Relaxed structures from a DFT study of these cases:
- a 2-atom W cluster on α-cristobalite SiO2(101) with 4.9 F per nm²
- a single W adatom on α-cristobalite SiO2(101) with 4.9 F per nm²
- a 3-atom W cluster on α-cristobalite SiO2(101) with 4.9 F per nm²
- a 4-atom W cluster on α-cristobalite SiO2(101) with 4.9 F per nm²
- a 5-atom W cluster on α-cristobalite SiO2(101) with 4.9 F per nm²
- a 6-atom W cluster on α-cristobalite SiO2(101) with 4.9 F per nm²

They can include metastable forms and reference structures, such as a clean host or a free molecule. Learned potentials proposed many of the starting structures, and made any amorphous part.

A slab (F8H8O56Si32W2), relaxed in r2SCAN+rVV10 with the first 40 atoms held:
106
Lattice="12.8567 0 0 -2.0524 12.6918 0 0 0 26.7" pbc="T T F"
H 7.08 2.814 2
H 3.353 5.987 2
H -0.375 9.16 2
H 8.755 12.333 2
H 1.73 0.184 2.474
H 10.859 3.357 2.474
H 7.132 6.53 2.474
H 3.405 9.703 2.474
O 5.86 1.102 3.332
O 2.133 4.275 3.332
O 11.262 7.448 3.332
O 7.535 10.621 3.332
Si 6.589 2.542 3.355
Si 2.862 5.715 3.355
Si -0.866 8.888 3.355
Si 8.264 12.061 3.355
Si 2.254 0.294 3.843
O 9.267 0.518 3.774
Si 11.383 3.467 3.843
O 5.539 3.691 3.774
Si 7.656 6.64 3.843
O 1.812 6.864 3.774
Si 3.929 9.813 3.843
O 10.941 10.037 3.774
O 0 2.816 3.898
O 9.129 5.989 3.898
O 5.402 9.162 3.898
O 1.675 12.335 3.898
Si 5.232 0.017 4.345
O 2.383 1.84 4.29
Si 1.505 3.19 4.345
O 11.512 5.013 4.29
Si 10.634 6.363 4.345
O 7.785 8.186 4.29
Si 6.907 9.536 4.345
O 4.058 11.359 4.29
O 7.806 2.578 4.414
O 4.078 5.75 4.414
O 0.351 8.923 4.414
O 9.48 12.096 4.414
Si 9.101 1.717 4.845
Si 5.377 4.891 4.844
Si 1.649 8.066 4.843
O 10.403 2.676 4.864
O 6.679 5.847 4.867
O 2.955 9.017 4.869
Si 10.778 11.241 4.855
O -0.766 12.183 4.859
O 5.26 0.636 5.839
O 1.581 3.838 5.823
O 10.665 6.977 5.846
O 6.931 10.152 5.839
O 8.863 1.123 6.322
O 5.178 4.294 6.33
O 1.438 7.47 6.331
O 10.577 10.674 6.348
O 0.312 1.97 7.144
Si 4.75 0.344 7.34
Si 0.979 3.421 7.258
O 9.301 5.26 7.267
Si 10.077 6.675 7.317
O 5.638 8.453 7.347
Si 6.4 9.881 7.337
O 2.009 11.575 7.365
O 11.02 0.615 7.745
O -0.109 4.56 7.684
Si 9.557 1.256 7.781
O 3.679 1.474 7.77
Si 5.763 4.439 7.828
Si 2.038 7.585 7.824
O 9.065 7.834 7.773
Si -1.674 10.838 7.846
O 5.366 11.042 7.764
O 7.223 3.759 7.937
O 3.518 6.949 7.896
O -0.19 10.183 7.868
O 9.668 2.827 8.19
O 5.915 5.991 8.25
Si 8.748 4.136 8.281
Si 5.026 7.328 8.319
O 2.139 9.116 8.315
Si 1.309 10.498 8.336
O -1.553 12.36 8.335
O 5.98 0.432 8.381
Si 12.48 1.057 8.382
O 2.139 3.502 8.395
O 11.29 6.618 8.399
O 7.624 9.91 8.383
Si -0.235 5.789 8.708
O 8.588 0.507 8.834
Si 3.48 2.696 8.799
O 4.749 3.681 8.826
O 1.058 6.727 8.793
Si 8.926 9.07 8.813
O 10.258 9.952 8.824
Si 5.228 12.27 8.804
F 8.853 4.715 9.745
F 5.045 7.875 9.794
F 1.337 11.065 9.803
F -0.396 5.103 10.162
F 3.272 2.155 10.26
W 12.376 2.578 10.305
F 8.706 8.493 10.255
F 5.009 11.711 10.254
F 9.13 12.114 10.432
W 11.405 0.995 11.466

A slab (F8H8O56Si32W2), relaxed in r2SCAN+rVV10 with the first 40 atoms held:
106
Lattice="12.8567 0 0 -2.0524 12.6918 0 0 0 26.7" pbc="T T F"
H 7.08 2.814 2
H 3.353 5.987 2
H -0.375 9.16 2
H 8.755 12.333 2
H 1.73 0.184 2.474
H 10.859 3.357 2.474
H 7.132 6.53 2.474
H 3.405 9.703 2.474
O 5.86 1.102 3.332
O 2.133 4.275 3.332
O 11.262 7.448 3.332
O 7.535 10.621 3.332
Si 6.589 2.542 3.355
Si 2.862 5.715 3.355
Si -0.866 8.888 3.355
Si 8.264 12.061 3.355
Si 2.254 0.294 3.843
O 9.267 0.518 3.774
Si 11.383 3.467 3.843
O 5.539 3.691 3.774
Si 7.656 6.64 3.843
O 1.812 6.864 3.774
Si 3.929 9.813 3.843
O 10.941 10.037 3.774
O 0 2.816 3.898
O 9.129 5.989 3.898
O 5.402 9.162 3.898
O 1.675 12.335 3.898
Si 5.232 0.017 4.345
O 2.383 1.84 4.29
Si 1.505 3.19 4.345
O 11.512 5.013 4.29
Si 10.634 6.363 4.345
O 7.785 8.186 4.29
Si 6.907 9.536 4.345
O 4.058 11.359 4.29
O 7.806 2.578 4.414
O 4.078 5.75 4.414
O 0.351 8.923 4.414
O 9.48 12.096 4.414
Si 9.104 1.719 4.846
Si 5.376 4.892 4.846
Si 1.649 8.065 4.845
Si 10.778 11.238 4.846
O 10.408 2.673 4.866
O 6.68 5.847 4.865
O 2.953 9.02 4.866
O -0.774 12.192 4.866
O 5.269 0.656 5.829
O 1.531 3.816 5.835
O 10.667 6.994 5.832
O 6.934 10.17 5.83
O 8.903 1.126 6.332
O 5.176 4.299 6.332
O 1.45 7.469 6.33
O 10.575 10.646 6.333
Si 4.715 0.38 7.317
O 0.243 2.109 7.335
Si 0.984 3.545 7.329
O 9.38 5.278 7.317
Si 10.113 6.717 7.321
O 5.659 8.46 7.332
Si 6.392 9.899 7.324
O 1.924 11.634 7.298
O 3.667 1.533 7.73
O -0.058 4.707 7.739
O 9.06 7.868 7.726
O 5.344 11.052 7.737
Si 9.514 1.279 7.823
Si 5.79 4.452 7.821
Si 2.066 7.626 7.817
Si -1.665 10.796 7.821
O 10.983 0.618 7.889
O 7.261 3.792 7.883
O 3.537 6.969 7.883
O -0.187 10.146 7.875
O 9.661 2.832 8.238
O 5.935 6.005 8.237
O 2.213 9.183 8.223
O -1.533 12.345 8.246
Si 12.488 0.992 8.321
Si 8.768 4.166 8.309
Si 5.044 7.34 8.314
Si 1.324 10.519 8.291
O 5.925 0.413 8.383
O 2.203 3.589 8.384
O 11.331 6.766 8.38
O 7.622 9.953 8.367
O 8.529 0.51 8.836
Si 3.505 2.736 8.797
O 4.809 3.678 8.834
Si -0.222 5.915 8.799
O 1.081 6.859 8.834
Si 8.901 9.072 8.792
O 10.231 9.984 8.833
Si 5.177 12.257 8.8
F 12.518 1.556 9.786
F 8.801 4.735 9.772
F 5.072 7.9 9.781
F 1.372 11.092 9.756
F 3.297 2.145 10.231
F -0.432 5.335 10.237
F 8.657 8.478 10.218
F 4.966 11.67 10.235
W -0.783 9.164 11.193
W -1.391 9.83 13.094

A slab (F8H8O56Si32W2), relaxed in PBEsol with the first 40 atoms held:
106
Lattice="12.8567 0 0 -2.0524 12.6918 0 0 0 26.7" pbc="T T F"
H 7.08 2.814 2
H 3.353 5.987 2
H -0.375 9.16 2
H 8.755 12.333 2
H 1.73 0.184 2.474
H 10.859 3.357 2.474
H 7.132 6.53 2.474
H 3.405 9.703 2.474
O 5.86 1.102 3.332
O 2.133 4.275 3.332
O 11.262 7.448 3.332
O 7.535 10.621 3.332
Si 6.589 2.542 3.355
Si 2.862 5.715 3.355
Si -0.866 8.888 3.355
Si 8.264 12.061 3.355
Si 2.254 0.294 3.843
O 9.267 0.518 3.774
Si 11.383 3.467 3.843
O 5.539 3.691 3.774
Si 7.656 6.64 3.843
O 1.812 6.864 3.774
Si 3.929 9.813 3.843
O 10.941 10.037 3.774
O 0 2.816 3.898
O 9.129 5.989 3.898
O 5.402 9.162 3.898
O 1.675 12.335 3.898
Si 5.232 0.017 4.345
O 2.383 1.84 4.29
Si 1.505 3.19 4.345
O 11.512 5.013 4.29
Si 10.634 6.363 4.345
O 7.785 8.186 4.29
Si 6.907 9.536 4.345
O 4.058 11.359 4.29
O 7.806 2.578 4.414
O 4.078 5.75 4.414
O 0.351 8.923 4.414
O 9.48 12.096 4.414
Si 9.112 1.712 4.865
O 10.406 2.686 4.877
Si 5.378 4.892 4.858
O 6.686 5.847 4.884
Si 1.652 8.066 4.858
O 2.96 9.023 4.883
Si 10.779 11.24 4.856
O -0.762 12.186 4.88
O 5.285 0.651 5.84
O 1.522 3.808 5.848
O 10.66 6.992 5.844
O 6.926 10.155 5.848
O 8.97 1.073 6.346
O 10.553 10.649 6.346
O 5.156 4.321 6.362
O 1.452 7.51 6.368
Si 4.708 0.405 7.326
Si 0.918 3.595 7.341
Si 10.072 6.77 7.338
Si 6.362 9.933 7.348
O 1.861 11.684 7.338
O 0.094 2.219 7.409
O 9.282 5.358 7.362
O 5.585 8.509 7.392
O 3.658 1.591 7.691
O -0.042 4.849 7.708
O 9.041 7.964 7.707
O 5.326 11.121 7.726
Si -1.702 10.848 7.84
Si 9.569 1.292 7.853
Si 5.758 4.497 7.861
Si 2.031 7.691 7.875
O -0.235 10.129 7.915
O 7.212 3.81 7.958
O 3.489 6.998 7.994
O 11.025 0.633 8.062
O 9.64 2.882 8.15
O -1.472 12.407 8.222
Si 8.738 4.191 8.337
O 5.905 6.05 8.291
O 2.209 9.256 8.29
Si 1.26 10.555 8.32
O 5.885 0.452 8.433
O 2.165 3.66 8.404
O 11.263 6.819 8.436
Si 5.005 7.386 8.395
O 7.562 9.99 8.433
Si 12.49 1.188 8.632
Si 3.464 2.79 8.752
Si -0.26 5.993 8.827
Si 8.882 9.136 8.817
Si 5.176 12.313 8.815
O 8.511 0.588 8.87
O 4.761 3.728 8.892
O 1.013 6.987 8.91
O 10.179 10.09 8.883
F 11.716 2.438 9.772
F 8.81 4.691 9.836
F 1.25 11.176 9.8
F 5.065 7.926 9.879
W 1.454 0.612 10.146
F 3.301 2.092 10.218
F 8.678 8.508 10.248
F -0.446 5.375 10.265
F 4.965 11.709 10.258
W 12.638 1.198 11.236

A slab (F8H8O56Si32W2), relaxed in rev-vdW-DF2 with the first 40 atoms held:
106
Lattice="12.8567 0 0 -2.0524 12.6918 0 0 0 26.7" pbc="T T F"
H 7.08 2.814 2
H 3.353 5.987 2
H -0.375 9.16 2
H 8.755 12.333 2
H 1.73 0.184 2.474
H 10.859 3.357 2.474
H 7.132 6.53 2.474
H 3.405 9.703 2.474
O 5.86 1.102 3.332
O 2.133 4.275 3.332
O 11.262 7.448 3.332
O 7.535 10.621 3.332
Si 6.589 2.542 3.355
Si 2.862 5.715 3.355
Si -0.866 8.888 3.355
Si 8.264 12.061 3.355
Si 2.254 0.294 3.843
O 9.267 0.518 3.774
Si 11.383 3.467 3.843
O 5.539 3.691 3.774
Si 7.656 6.64 3.843
O 1.812 6.864 3.774
Si 3.929 9.813 3.843
O 10.941 10.037 3.774
O 0 2.816 3.898
O 9.129 5.989 3.898
O 5.402 9.162 3.898
O 1.675 12.335 3.898
Si 5.232 0.017 4.345
O 2.383 1.84 4.29
Si 1.505 3.19 4.345
O 11.512 5.013 4.29
Si 10.634 6.363 4.345
O 7.785 8.186 4.29
Si 6.907 9.536 4.345
O 4.058 11.359 4.29
O 7.806 2.578 4.414
O 4.078 5.75 4.414
O 0.351 8.923 4.414
O 9.48 12.096 4.414
Si 9.111 1.708 4.87
O 10.407 2.685 4.887
Si 5.377 4.89 4.863
O 6.688 5.847 4.894
Si 1.65 8.063 4.863
O 2.961 9.023 4.893
Si 10.777 11.237 4.864
O -0.761 12.185 4.89
O 5.279 0.662 5.841
O 1.522 3.819 5.848
O 10.663 7.009 5.842
O 6.929 10.171 5.845
O 8.96 1.043 6.344
O 10.541 10.631 6.349
O 5.146 4.307 6.364
O 1.443 7.482 6.366
Si 4.687 0.408 7.323
Si 0.907 3.593 7.338
O 9.279 5.342 7.321
Si 10.056 6.768 7.327
Si 6.345 9.936 7.339
O 1.848 11.677 7.32
O 0.113 2.195 7.397
O 5.572 8.503 7.356
O 3.63 1.592 7.695
O -0.079 4.831 7.708
O 9.002 7.947 7.699
O 5.297 11.119 7.72
Si -1.706 10.815 7.846
Si 9.567 1.265 7.85
O 7.215 3.784 7.95
Si 5.763 4.485 7.861
Si 2.031 7.662 7.872
O -0.235 10.091 7.909
O 3.492 6.963 7.988
O 11.025 0.601 8.062
O 9.649 2.864 8.12
O -1.472 12.37 8.247
Si 8.748 4.174 8.309
O 5.926 6.045 8.276
O 2.222 9.234 8.27
Si 1.265 10.533 8.304
O 5.862 0.455 8.44
O 2.147 3.666 8.416
O 11.239 6.816 8.441
Si 5.011 7.376 8.373
O 7.538 9.986 8.438
Si 12.493 1.171 8.627
Si 3.453 2.797 8.761
Si -0.284 5.981 8.831
Si 8.854 9.117 8.819
Si 5.153 12.309 8.819
O 8.5 0.576 8.875
O 4.759 3.728 8.898
O 1.004 6.964 8.908
O 10.17 10.05 8.886
F 11.685 2.439 9.752
F 8.835 4.692 9.808
F 1.264 11.152 9.789
F 5.073 7.938 9.854
W 1.372 0.594 10.242
F 3.276 2.095 10.226
F 8.641 8.475 10.25
F -0.472 5.358 10.272
F 4.94 11.691 10.262
W 12.534 1.213 11.296

A slab (F8H8O56Si32W2), relaxed in PBEsol with the first 40 atoms held:
106
Lattice="12.8567 0 0 -2.0524 12.6918 0 0 0 26.7" pbc="T T F"
H 7.08 2.814 2
H 3.353 5.987 2
H -0.375 9.16 2
H 8.755 12.333 2
H 1.73 0.184 2.474
H 10.859 3.357 2.474
H 7.132 6.53 2.474
H 3.405 9.703 2.474
O 5.86 1.102 3.332
O 2.133 4.275 3.332
O 11.262 7.448 3.332
O 7.535 10.621 3.332
Si 6.589 2.542 3.355
Si 2.862 5.715 3.355
Si -0.866 8.888 3.355
Si 8.264 12.061 3.355
Si 2.254 0.294 3.843
O 9.267 0.518 3.774
Si 11.383 3.467 3.843
O 5.539 3.691 3.774
Si 7.656 6.64 3.843
O 1.812 6.864 3.774
Si 3.929 9.813 3.843
O 10.941 10.037 3.774
O 0 2.816 3.898
O 9.129 5.989 3.898
O 5.402 9.162 3.898
O 1.675 12.335 3.898
Si 5.232 0.017 4.345
O 2.383 1.84 4.29
Si 1.505 3.19 4.345
O 11.512 5.013 4.29
Si 10.634 6.363 4.345
O 7.785 8.186 4.29
Si 6.907 9.536 4.345
O 4.058 11.359 4.29
O 7.806 2.578 4.414
O 4.078 5.75 4.414
O 0.351 8.923 4.414
O 9.48 12.096 4.414
Si 9.107 1.718 4.858
O 10.415 2.675 4.883
Si 5.38 4.891 4.859
O 6.687 5.848 4.883
Si 1.651 8.065 4.854
O 2.958 9.022 4.884
Si 10.779 11.235 4.858
O -0.768 12.192 4.883
O 5.265 0.64 5.847
O 1.541 3.819 5.844
O 10.678 6.984 5.842
O 6.932 10.157 5.842
O 8.911 1.137 6.358
O 5.184 4.304 6.358
O 1.434 7.481 6.351
O 10.572 10.644 6.354
Si 4.733 0.391 7.354
O 0.267 2.125 7.383
Si 1.011 3.561 7.351
Si 10.141 6.807 7.361
Si 6.456 9.941 7.377
O 1.931 11.647 7.394
O 9.397 5.368 7.454
O 5.697 8.511 7.473
O 9.155 8.016 7.722
O 5.391 11.114 7.748
Si 9.538 1.321 7.847
O 3.676 1.551 7.755
O -0.042 4.722 7.764
O 3.576 6.976 7.827
Si 2.103 7.634 7.822
Si -1.656 10.8 7.837
O 11.003 0.633 7.922
O 7.291 3.813 7.91
Si 5.811 4.47 7.85
O -0.179 10.122 7.905
O 9.713 2.882 8.245
O 5.947 6.016 8.296
O 2.245 9.187 8.27
O -1.485 12.36 8.253
O 5.949 0.458 8.421
Si 12.512 0.996 8.36
O 2.235 3.632 8.41
Si 8.788 4.202 8.381
O 11.41 6.852 8.391
Si 5.053 7.355 8.388
O 7.697 10.062 8.398
Si 1.324 10.507 8.355
Si 3.529 2.756 8.828
Si -0.178 5.944 8.813
Si 5.215 12.303 8.828
O 8.552 0.587 8.898
O 4.847 3.682 8.886
O 1.153 6.856 8.882
O 10.263 10.036 8.925
Si 8.789 8.99 9.018
F 7.65 7.815 9.726
F 12.551 1.521 9.851
F 8.79 4.663 9.894
F 4.895 7.829 9.889
F 1.313 11.016 9.856
F 3.299 2.17 10.274
F -0.422 5.397 10.275
F 5.002 11.709 10.275
W 10.72 8.901 10.743
W 8.81 8.711 11.489

A slab (F8H8O56Si32W2), relaxed in rev-vdW-DF2 with the first 40 atoms held:
106
Lattice="12.8567 0 0 -2.0524 12.6918 0 0 0 26.7" pbc="T T F"
H 7.08 2.814 2
H 3.353 5.987 2
H -0.375 9.16 2
H 8.755 12.333 2
H 1.73 0.184 2.474
H 10.859 3.357 2.474
H 7.132 6.53 2.474
H 3.405 9.703 2.474
O 5.86 1.102 3.332
O 2.133 4.275 3.332
O 11.262 7.448 3.332
O 7.535 10.621 3.332
Si 6.589 2.542 3.355
Si 2.862 5.715 3.355
Si -0.866 8.888 3.355
Si 8.264 12.061 3.355
Si 2.254 0.294 3.843
O 9.267 0.518 3.774
Si 11.383 3.467 3.843
O 5.539 3.691 3.774
Si 7.656 6.64 3.843
O 1.812 6.864 3.774
Si 3.929 9.813 3.843
O 10.941 10.037 3.774
O 0 2.816 3.898
O 9.129 5.989 3.898
O 5.402 9.162 3.898
O 1.675 12.335 3.898
Si 5.232 0.017 4.345
O 2.383 1.84 4.29
Si 1.505 3.19 4.345
O 11.512 5.013 4.29
Si 10.634 6.363 4.345
O 7.785 8.186 4.29
Si 6.907 9.536 4.345
O 4.058 11.359 4.29
O 7.806 2.578 4.414
O 4.078 5.75 4.414
O 0.351 8.923 4.414
O 9.48 12.096 4.414
Si 9.105 1.715 4.865
O 10.416 2.674 4.892
Si 5.377 4.888 4.865
O 6.688 5.848 4.892
Si 1.65 8.061 4.864
O 2.961 9.021 4.892
Si 10.779 11.234 4.865
O -0.766 12.192 4.893
O 5.267 0.66 5.842
O 1.533 3.823 5.846
O 10.671 7 5.843
O 6.934 10.173 5.843
O 8.894 1.112 6.358
O 5.166 4.286 6.358
O 1.438 7.457 6.356
O 10.564 10.631 6.359
Si 4.7 0.381 7.336
O 0.233 2.1 7.348
Si 0.971 3.549 7.345
O 9.367 5.273 7.334
Si 10.101 6.723 7.338
O 5.646 8.448 7.35
Si 6.377 9.9 7.343
O 1.912 11.622 7.318
O 3.634 1.535 7.743
O -0.089 4.711 7.749
O 9.034 7.881 7.732
O 5.312 11.055 7.75
O 10.986 0.577 7.923
Si 9.516 1.263 7.857
O 7.262 3.751 7.916
Si 5.79 4.434 7.856
O 3.536 6.926 7.915
Si 2.065 7.609 7.852
O -0.189 10.101 7.908
Si -1.664 10.78 7.855
O 9.689 2.824 8.276
Si 8.772 4.155 8.345
O 5.96 5.994 8.279
O 2.238 9.172 8.266
Si 1.323 10.503 8.33
O -1.5 12.338 8.283
O 5.905 0.432 8.423
Si 12.495 0.979 8.357
O 2.184 3.609 8.423
O 11.309 6.784 8.423
Si 5.045 7.326 8.352
O 7.598 9.968 8.413
Si 3.484 2.732 8.835
Si -0.243 5.911 8.836
Si 8.883 9.073 8.829
Si 5.156 12.254 8.838
O 8.523 0.505 8.887
O 4.803 3.668 8.885
O 1.073 6.853 8.886
O 10.22 9.992 8.889
F 12.523 1.555 9.833
F 8.802 4.734 9.821
F 5.066 7.895 9.831
F 1.36 11.083 9.807
F 3.265 2.124 10.276
F -0.462 5.312 10.281
F 8.647 8.451 10.26
F 4.937 11.65 10.28
W -0.907 9.439 11.637
W -1.514 10.111 13.458

A slab (F8H8O56Si32W3), relaxed in r2SCAN+rVV10 with the first 40 atoms held:
107
Lattice="12.8567 0 0 -2.0524 12.6918 0 0 0 26.7" pbc="T T F"
H 7.08 2.814 2
H 3.353 5.987 2
H -0.375 9.16 2
H 8.755 12.333 2
H 1.73 0.184 2.474
H 10.859 3.357 2.474
H 7.132 6.53 2.474
H 3.405 9.703 2.474
O 5.86 1.102 3.332
O 2.133 4.275 3.332
O 11.262 7.448 3.332
O 7.535 10.621 3.332
Si 6.589 2.542 3.355
Si 2.862 5.715 3.355
Si -0.866 8.888 3.355
Si 8.264 12.061 3.355
Si 2.254 0.294 3.843
O 9.267 0.518 3.774
Si 11.383 3.467 3.843
O 5.539 3.691 3.774
Si 7.656 6.64 3.843
O 1.812 6.864 3.774
Si 3.929 9.813 3.843
O 10.941 10.037 3.774
O 0 2.816 3.898
O 9.129 5.989 3.898
O 5.402 9.162 3.898
O 1.675 12.335 3.898
Si 5.232 0.017 4.345
O 2.383 1.84 4.29
Si 1.505 3.19 4.345
O 11.512 5.013 4.29
Si 10.634 6.363 4.345
O 7.785 8.186 4.29
Si 6.907 9.536 4.345
O 4.058 11.359 4.29
O 7.806 2.578 4.414
O 4.078 5.75 4.414
O 0.351 8.923 4.414
O 9.48 12.096 4.414
Si 9.103 1.719 4.846
Si 5.376 4.892 4.845
Si 1.65 8.065 4.846
O 10.407 2.674 4.865
O 6.68 5.848 4.865
O 2.954 9.02 4.865
Si 10.778 11.235 4.854
O -0.775 12.19 4.866
O 5.281 0.673 5.821
O 1.53 3.819 5.834
O 10.664 6.991 5.833
O 6.923 10.176 5.827
O 8.899 1.125 6.331
O 5.17 4.299 6.329
O 1.447 7.478 6.332
O 10.588 10.646 6.351
O 1.927 11.614 7.219
Si 4.7 0.371 7.293
O 0.19 2.126 7.301
Si 0.957 3.549 7.32
O 9.342 5.281 7.309
Si 10.106 6.703 7.317
O 5.656 8.448 7.322
Si 6.366 9.897 7.312
O 3.639 1.51 7.709
O -0.073 4.716 7.733
O 9.06 7.874 7.714
O 5.316 11.043 7.735
Si 9.491 1.28 7.828
Si 5.768 4.442 7.825
Si 2.058 7.624 7.823
Si -1.651 10.829 7.841
O 10.957 0.615 7.918
O 7.238 3.781 7.9
O 3.531 6.971 7.888
O -0.176 10.187 7.904
O 9.639 2.834 8.242
O 5.918 5.994 8.249
O 2.214 9.184 8.225
O -1.542 12.384 8.231
Si 12.464 1.019 8.317
Si 8.745 4.168 8.31
Si 5.037 7.337 8.314
Si 1.349 10.529 8.262
O 5.888 0.396 8.383
O 2.167 3.554 8.388
O 11.307 6.744 8.385
O 7.602 9.959 8.352
O 8.494 0.51 8.83
Si 3.478 2.709 8.783
O 4.775 3.66 8.82
Si -0.233 5.918 8.809
O 1.082 6.838 8.825
Si 8.881 9.082 8.753
Si 5.147 12.251 8.796
O 10.206 10.021 8.854
F 1.561 11.235 9.681
F 12.515 1.605 9.771
F 8.788 4.749 9.769
F 5.083 7.914 9.774
F 3.291 2.1 10.214
F -0.424 5.301 10.237
F 8.66 8.534 10.212
F 4.941 11.661 10.232
W 11.075 9.889 11.293
W 0.291 10.618 11.744
W -0.176 8.404 11.943

A slab (F8H8O56Si32W3), relaxed in r2SCAN+rVV10 with the first 40 atoms held:
107
Lattice="12.8567 0 0 -2.0524 12.6918 0 0 0 26.7" pbc="T T F"
H 7.08 2.814 2
H 3.353 5.987 2
H -0.375 9.16 2
H 8.755 12.333 2
H 1.73 0.184 2.474
H 10.859 3.357 2.474
H 7.132 6.53 2.474
H 3.405 9.703 2.474
O 5.86 1.102 3.332
O 2.133 4.275 3.332
O 11.262 7.448 3.332
O 7.535 10.621 3.332
Si 6.589 2.542 3.355
Si 2.862 5.715 3.355
Si -0.866 8.888 3.355
Si 8.264 12.061 3.355
Si 2.254 0.294 3.843
O 9.267 0.518 3.774
Si 11.383 3.467 3.843
O 5.539 3.691 3.774
Si 7.656 6.64 3.843
O 1.812 6.864 3.774
Si 3.929 9.813 3.843
O 10.941 10.037 3.774
O 0 2.816 3.898
O 9.129 5.989 3.898
O 5.402 9.162 3.898
O 1.675 12.335 3.898
Si 5.232 0.017 4.345
O 2.383 1.84 4.29
Si 1.505 3.19 4.345
O 11.512 5.013 4.29
Si 10.634 6.363 4.345
O 7.785 8.186 4.29
Si 6.907 9.536 4.345
O 4.058 11.359 4.29
O 7.806 2.578 4.414
O 4.078 5.75 4.414
O 0.351 8.923 4.414
O 9.48 12.096 4.414
Si 5.375 4.891 4.848
Si 1.648 8.064 4.845
Si 10.778 11.238 4.847
Si 9.104 1.718 4.851
O 10.407 2.673 4.868
O 6.679 5.847 4.866
O 2.953 9.021 4.867
O -0.772 12.19 4.866
O 5.251 0.652 5.83
O 1.554 3.852 5.819
O 10.658 6.994 5.833
O 6.941 10.162 5.834
O 8.914 1.124 6.346
O 5.174 4.296 6.333
O 1.443 7.469 6.329
O 10.572 10.65 6.333
O 0.279 2.079 7.208
Si 4.705 0.375 7.32
Si 0.982 3.532 7.293
O 9.334 5.295 7.306
Si 10.095 6.721 7.322
O 5.642 8.446 7.322
Si 6.397 9.871 7.322
O 1.956 11.613 7.345
O -0.086 4.664 7.722
O 9.065 7.888 7.739
O 5.335 11.031 7.72
Si 9.557 1.306 7.824
O 3.655 1.514 7.751
Si 5.774 4.446 7.829
Si 2.049 7.604 7.822
Si -1.663 10.798 7.821
O 11.028 0.669 7.893
O 7.241 3.783 7.908
O 3.523 6.952 7.883
O -0.188 10.14 7.866
O 9.646 2.856 8.232
O 5.922 5.999 8.247
O -1.502 12.35 8.234
Si 12.552 1.018 8.282
Si 8.746 4.186 8.317
Si 5.028 7.331 8.312
O 2.195 9.155 8.255
Si 1.313 10.497 8.316
O 5.955 0.445 8.35
O 2.18 3.572 8.374
O 11.314 6.729 8.38
O 7.6 9.932 8.389
Si 5.18 12.258 8.737
O 8.581 0.466 8.837
Si 3.482 2.731 8.803
O 4.783 3.674 8.835
Si -0.241 5.872 8.785
O 1.066 6.813 8.82
Si 8.91 9.089 8.817
O 10.23 10.006 8.833
F -0.126 1.712 9.678
F 8.792 4.776 9.771
F 5.051 7.909 9.773
F 1.336 11.059 9.784
F 3.273 2.149 10.241
F -0.444 5.286 10.224
F 8.699 8.475 10.24
F 4.993 11.72 10.216
W 9.342 0.152 11.253
W 9.318 12.284 12.01
W 10.452 1.771 12.31

A slab (F8H8O56Si32W3), relaxed in r2SCAN+rVV10 with the first 40 atoms held:
107
Lattice="12.8567 0 0 -2.0524 12.6918 0 0 0 26.7" pbc="T T F"
H 7.08 2.814 2
H 3.353 5.987 2
H -0.375 9.16 2
H 8.755 12.333 2
H 1.73 0.184 2.474
H 10.859 3.357 2.474
H 7.132 6.53 2.474
H 3.405 9.703 2.474
O 5.86 1.102 3.332
O 2.133 4.275 3.332
O 11.262 7.448 3.332
O 7.535 10.621 3.332
Si 6.589 2.542 3.355
Si 2.862 5.715 3.355
Si -0.866 8.888 3.355
Si 8.264 12.061 3.355
Si 2.254 0.294 3.843
O 9.267 0.518 3.774
Si 11.383 3.467 3.843
O 5.539 3.691 3.774
Si 7.656 6.64 3.843
O 1.812 6.864 3.774
Si 3.929 9.813 3.843
O 10.941 10.037 3.774
O 0 2.816 3.898
O 9.129 5.989 3.898
O 5.402 9.162 3.898
O 1.675 12.335 3.898
Si 5.232 0.017 4.345
O 2.383 1.84 4.29
Si 1.505 3.19 4.345
O 11.512 5.013 4.29
Si 10.634 6.363 4.345
O 7.785 8.186 4.29
Si 6.907 9.536 4.345
O 4.058 11.359 4.29
O 7.806 2.578 4.414
O 4.078 5.75 4.414
O 0.351 8.923 4.414
O 9.48 12.096 4.414
Si 9.104 1.718 4.847
Si 5.377 4.893 4.845
Si 1.649 8.065 4.846
Si 10.778 11.237 4.845
O 10.407 2.675 4.866
O 6.681 5.847 4.866
O 2.953 9.019 4.867
O -0.774 12.192 4.866
O 5.26 0.642 5.836
O 1.535 3.815 5.837
O 10.668 7 5.83
O 6.932 10.165 5.834
O 8.909 1.121 6.33
O 5.175 4.305 6.332
O 1.445 7.469 6.331
O 10.573 10.639 6.329
Si 4.695 0.365 7.322
O 0.215 2.107 7.303
Si 0.965 3.537 7.321
O 9.356 5.286 7.285
Si 10.101 6.723 7.313
O 5.621 8.457 7.31
Si 6.362 9.893 7.319
O 1.89 11.626 7.311
O 3.65 1.526 7.727
O -0.076 4.703 7.725
O 9.054 7.877 7.722
O 5.312 11.046 7.723
Si 9.508 1.267 7.828
Si 5.769 4.463 7.829
Si 2.046 7.622 7.825
Si -1.68 10.795 7.821
O 10.98 0.614 7.912
O 7.243 3.805 7.888
O 3.515 6.96 7.902
O -0.213 10.126 7.901
O 9.65 2.834 8.212
O 5.925 6.016 8.241
O 2.192 9.177 8.237
O -1.526 12.349 8.23
Si 12.491 0.993 8.313
Si 8.757 4.158 8.262
Si 5.024 7.346 8.312
Si 1.297 10.51 8.308
O 5.898 0.394 8.396
O 2.161 3.557 8.403
O 11.303 6.746 8.388
O 7.574 9.924 8.387
O 8.526 0.469 8.815
Si 3.485 2.728 8.792
O 4.762 3.697 8.815
Si -0.242 5.902 8.794
O 1.053 6.853 8.832
Si 8.884 9.081 8.788
O 10.182 10.029 8.831
Si 5.157 12.243 8.804
F 8.851 4.81 9.726
F 12.564 1.561 9.775
F 5.067 7.925 9.772
F 1.34 11.081 9.772
F 3.315 2.127 10.234
F -0.454 5.313 10.229
F 8.685 8.477 10.222
F 4.958 11.605 10.223
W 6.445 2.284 11.781
W 8.159 3.708 11.792
W 8.701 1.569 12.091
